Relaxed surfaces of ZnIn2SeS3 (P1)

Miller indices refer to the conventional cell with roughly a = 5.6 Å, b = 5.6 Å, c = 6.8 Å, alpha = 65.9°, beta = 65.9°, gamma = 90.0°. A slab's termination, or an adsorbate's site, needn't be the most stable one. Unless it was free, the lattice is the bulk crystal's, which may come from another functional.

A (011) slab (6 In, 9 S, 3 Se and 3 Zn atoms), relaxed in r2SCAN with the first 7 atoms held:
21
Lattice="5.5603 0 0 -2.695 6.2802 0 0 0 28.2945" pbc="T T F"
Se 1.546 1.558 12.187
In 2.893 3.627 12.967
S 1.391 5.507 13.582
In 0.054 1.072 14.245
S 4.259 3.022 14.952
Zn 0.106 4.84 15.437
S 1.576 0.445 16.108
Se -1.275 5.405 7.033
In 2.497 0.864 8.459
S 1.27 2.974 8.485
In 2.89 4.751 9.084
S 4.344 0.492 9.945
Zn 0.055 2.439 10.485
S -1.207 4.28 11.02
Se 1.552 3.989 17.195
In 2.929 5.995 18.011
S 4.244 1.706 18.485
In 0.173 3.519 19.431
Zn 2.581 1.267 19.99
S -1.213 5.521 19.976
S 1.692 2.908 21.157

A (010) slab (6 In, 9 S, 3 Se and 3 Zn atoms), relaxed in r2SCAN with the first 7 atoms held:
21
Lattice="5.5603 0 0 -2.7535 6.3301 0 0 0 28.1381" pbc="T T F"
S -1.363 3.235 12.147
Zn 2.913 1.358 12.75
Se 1.658 5.763 13.144
In 0.165 3.835 14.014
S 1.688 1.976 14.653
In 0.198 0.076 15.26
S -1.189 4.464 15.991
S -1.459 5.762 7.146
Se 4.317 2.022 8.147
Zn 3.155 4.146 8.298
In 2.801 0.034 8.888
S 1.524 4.544 9.831
In 0.152 2.525 10.257
S 1.547 0.645 11.023
S 4.297 0.707 17.195
Zn 0.209 5.223 17.67
Se 1.565 3.162 18.107
In 0.201 1.157 19.143
S -0.933 5.701 19.72
In 3.404 3.585 19.764
S 4.437 1.88 21.061

A (100) slab (6 In, 9 S, 3 Se and 3 Zn atoms), relaxed in r2SCAN with the first 7 atoms held:
21
Lattice="5.5703 0 0 -2.7001 6.278 0 0 0 28.2566" pbc="T T F"
S 4.229 1.689 12.18
In 2.874 3.631 12.927
S -1.157 5.486 13.533
In 0.074 1.108 14.139
S 1.494 3 14.901
Zn 0.084 4.805 15.409
Se 4.017 0.562 16.077
S 1.471 5.487 7.09
In 3.13 0.897 8.398
S -1.161 2.974 8.426
In 2.843 4.799 8.995
S 1.277 0.513 9.871
Zn 0.008 2.431 10.455
Se 1.283 4.415 11.011
S -1.246 4.104 17.175
In 2.963 5.995 17.953
S 1.501 1.705 18.397
In 0.053 3.551 19.316
Zn 3.147 1.269 19.92
S 1.512 5.504 19.89
Se 4.092 2.961 21.198

A (101) slab (6 In, 9 S, 3 Se and 3 Zn atoms), relaxed in r2SCAN with the first 7 atoms held:
21
Lattice="5.5703 0 0 -2.7586 6.3278 0 0 0 28.1187" pbc="T T F"
S 1.655 3.234 12.14
Zn 2.896 1.334 12.747
S -1.23 5.822 13.278
In 0.185 3.915 14.015
Se 4.128 2.048 14.767
In 0.173 0.089 15.272
S 1.606 4.468 15.979
S 1.66 5.794 7.109
Zn 2.516 4.111 8.233
S 1.494 2.053 8.303
In 2.961 0.105 8.877
Se -1.381 4.604 9.903
In 0.092 2.523 10.284
S 4.267 0.632 11.023
S 1.674 0.707 17.18
Zn 0.205 5.193 17.667
S -1.021 3.235 18.235
In 0.25 1.239 19.124
In 2.712 3.616 19.725
Se 1.359 5.766 19.851
S 1.684 1.884 20.993
